Relaxed surfaces of Ba2Pd9Sb3 (C2/c)

Miller indices refer to the conventional cell with roughly a = 14.1 Å, b = 8.0 Å, c = 11.0 Å, beta = 116.7°. A slab's termination, or an adsorbate's site, needn't be the most stable one. Unless it was free, the lattice is the bulk crystal's, which may come from another functional.

A (10-1) slab (12 Ba, 54 Pd and 18 Sb atoms), relaxed in PBEsol:
84
Lattice="7.9895 0 0 0 13.4061 0 0 0 29.5664" pbc="T T F"
Ba 3.378 4.241 7.675
Ba 0.617 10.944 7.675
Sb 1.938 0.828 8.101
Sb 2.056 7.532 8.101
Pd 4.63 0.633 8.176
Pd 7.354 7.336 8.176
Pd 7.359 0.225 8.755
Pd 6.46 4.812 8.784
Pd 4.625 6.928 8.755
Pd 5.524 11.516 8.784
Pd 0.658 2.941 9.167
Pd 3.336 9.645 9.167
Sb 6.012 2.402 9.586
Sb 5.972 9.105 9.586
Pd 0.947 5.772 9.744
Pd 3.048 12.475 9.744
Pd 3.327 2.235 9.978
Pd 0.668 8.938 9.978
Pd 5.385 0.042 10.792
Pd 4.609 4.695 10.782
Pd 6.599 6.745 10.792
Pd 7.375 11.398 10.782
Pd 7.304 3.981 11.432
Sb 2.063 4.101 11.362
Pd 4.681 10.684 11.432
Sb 1.932 10.804 11.362
Ba 0.72 0.811 11.48
Ba 3.274 7.514 11.48
Ba 4.706 2.326 12.956
Ba 7.278 9.029 12.956
Pd 0.657 5.742 13.055
Sb 5.907 5.708 13.126
Pd 3.337 12.445 13.055
Sb 6.078 12.411 13.126
Pd 3.338 5.168 13.647
Pd 0.657 11.871 13.647
Pd 1.424 3.039 13.742
Pd 2.571 9.742 13.742
Pd 7.32 1.075 14.365
Pd 4.665 7.779 14.365
Sb 1.997 0.647 14.783
Pd 7.04 3.999 14.783
Sb 1.997 7.35 14.783
Pd 4.944 10.702 14.783
Pd 4.665 0.219 15.201
Pd 7.32 6.922 15.201
Pd 1.424 4.959 15.824
Pd 2.571 11.662 15.824
Pd 3.338 2.83 15.92
Pd 0.657 9.533 15.92
Sb 5.907 2.289 16.44
Sb 6.078 8.992 16.44
Pd 0.657 2.256 16.511
Pd 3.337 8.959 16.511
Ba 4.706 5.671 16.61
Ba 7.278 12.374 16.61
Ba 3.274 0.484 18.086
Pd 7.304 4.016 18.134
Ba 0.72 7.187 18.086
Pd 4.681 10.719 18.134
Sb 2.063 3.897 18.204
Sb 1.932 10.6 18.204
Pd 6.599 1.253 18.774
Pd 4.609 3.302 18.784
Pd 5.385 7.956 18.774
Pd 7.375 10.005 18.784
Pd 3.327 5.762 19.589
Pd 0.668 12.465 19.589
Pd 0.947 2.226 19.823
Pd 3.048 8.929 19.823
Sb 6.012 5.595 19.981
Sb 5.972 12.298 19.981
Pd 0.658 5.056 20.4
Pd 3.336 11.759 20.4
Pd 4.625 1.07 20.811
Pd 6.46 3.185 20.782
Pd 7.359 7.773 20.811
Pd 5.524 9.888 20.782
Pd 7.354 0.662 21.391
Pd 4.63 7.365 21.391
Sb 2.056 0.466 21.466
Sb 1.938 7.169 21.466
Ba 3.378 3.757 21.891
Ba 0.617 10.46 21.891

A (001) slab (8 Ba, 36 Pd and 12 Sb atoms), relaxed in PBEsol with the first 28 atoms held:
56
Lattice="7.9895 0 0 -3.9947 7.0712 0 0 0 33.5233" pbc="T T F"
Ba 7.267 1.19 12.733
Pd 2.583 2.221 12.739
Pd 4.956 3.639 12.76
Pd 2.583 5.057 12.782
Ba -0.723 6.089 12.788
Pd 0.654 3.654 14.395
Pd 4.669 1.305 14.57
Pd -3.334 6.04 15.124
Sb 1.997 1.317 15.177
Sb -1.921 3.668 15.165
Pd 3.334 3.665 15.229
Sb 1.921 6.037 15.188
Pd -0.674 1.328 15.783
Pd -0.654 6.05 15.958
Pd 1.412 0.412 17.614
Ba 4.717 1.444 17.621
Ba 0.723 3.616 17.565
Pd -2.583 4.647 17.571
Pd 3.034 6.065 17.593
Pd -0.654 6.08 19.228
Pd 3.321 3.731 19.403
Pd -0.661 1.394 19.957
Sb 2.073 1.392 20.021
Sb -1.997 3.743 20.009
Sb 1.921 6.094 19.997
Pd -3.334 6.091 20.061
Pd 0.674 3.754 20.615
Pd 4.648 1.405 20.791
Ba 0.734 3.617 7.816
Ba 4.613 5.929 7.759
Pd 1.435 7.033 8.126
Pd 3.069 1.335 8.158
Pd 5.359 2.714 8.193
Pd -0.65 1.315 9.591
Pd -0.699 5.984 9.608
Pd 3.339 3.621 10.142
Sb 1.879 1.243 10.39
Sb -1.884 3.721 10.402
Sb 1.975 5.944 10.38
Pd 4.656 1.275 10.652
Pd -3.346 5.983 10.833
Pd 0.682 3.634 11.028
Pd 0.959 1.454 22.427
Ba 3.36 3.876 22.433
Ba -0.786 6.062 22.404
Pd 2.558 7.05 22.421
Pd -1.454 2.822 22.469
Pd 4.673 1.368 24.2
Pd 0.694 3.729 24.4
Pd -3.29 6.052 24.72
Pd -0.656 1.371 24.752
Sb 2.05 1.344 24.858
Sb -1.969 3.747 24.947
Sb 2.032 6.049 24.86
Pd -0.568 6.102 25.35
Pd 3.358 3.639 25.362

A (11-1) slab (8 Ba, 36 Pd and 12 Sb atoms), relaxed in PBEsol:
56
Lattice="8.1216 0 0 0.0329 10.691 0 0 0 28.1823" pbc="T T F"
Ba 6.795 4.196 7.906
Pd 1.645 5.542 8.723
Sb 4.205 6.419 8.81
Sb 8.109 1.067 8.94
Pd 2.726 1.305 8.977
Pd 3.912 3.852 8.972
Pd 5.477 1.547 9.232
Pd 6.816 7.099 9.376
Ba 1.469 8.544 9.472
Pd 1.13 3.206 10.024
Pd 6.857 9.95 10.525
Pd 4.617 8.143 10.726
Sb 4.095 0 10.865
Sb 0.108 5.449 10.945
Pd 5.499 5.305 10.961
Pd 1.376 0.471 11.207
Pd 2.82 5.699 11.17
Pd 3.531 2.608 11.28
Ba 6.728 2.17 11.97
Pd 7.068 7.527 12.131
Pd 2.753 9.066 12.666
Pd 1.441 3.795 12.764
Sb 0.127 9.703 12.977
Pd 5.487 9.75 13.027
Sb 4.134 4.373 13.162
Pd 4.616 6.979 13.231
Pd 6.854 4.92 13.322
Ba 2.823 1.123 14.097
Ba 1.401 6.595 14.085
Pd 5.492 2.798 14.86
Pd 7.731 0.739 14.951
Sb 0.09 3.344 15.02
Sb 4.13 8.706 15.205
Pd 6.892 8.659 15.156
Pd 2.783 3.923 15.418
Pd 1.505 9.343 15.516
Pd 5.279 0.191 16.051
Ba 5.618 5.547 16.212
Pd 0.693 5.109 16.902
Pd 1.404 2.019 17.013
Pd 2.849 7.246 16.975
Sb 4.116 2.269 17.237
Pd 6.847 2.413 17.221
Sb 0.129 7.718 17.317
Pd 7.762 10.265 17.457
Pd 5.522 8.459 17.657
Pd 3.095 4.511 18.158
Ba 2.789 9.865 18.711
Pd 5.53 0.619 18.806
Pd 6.869 6.171 18.95
Pd 0.312 3.866 19.211
Pd 1.499 6.413 19.205
Sb 4.238 6.651 19.243
Sb 0.02 1.298 19.373
Pd 2.58 2.176 19.459
Ba 5.551 3.522 20.277
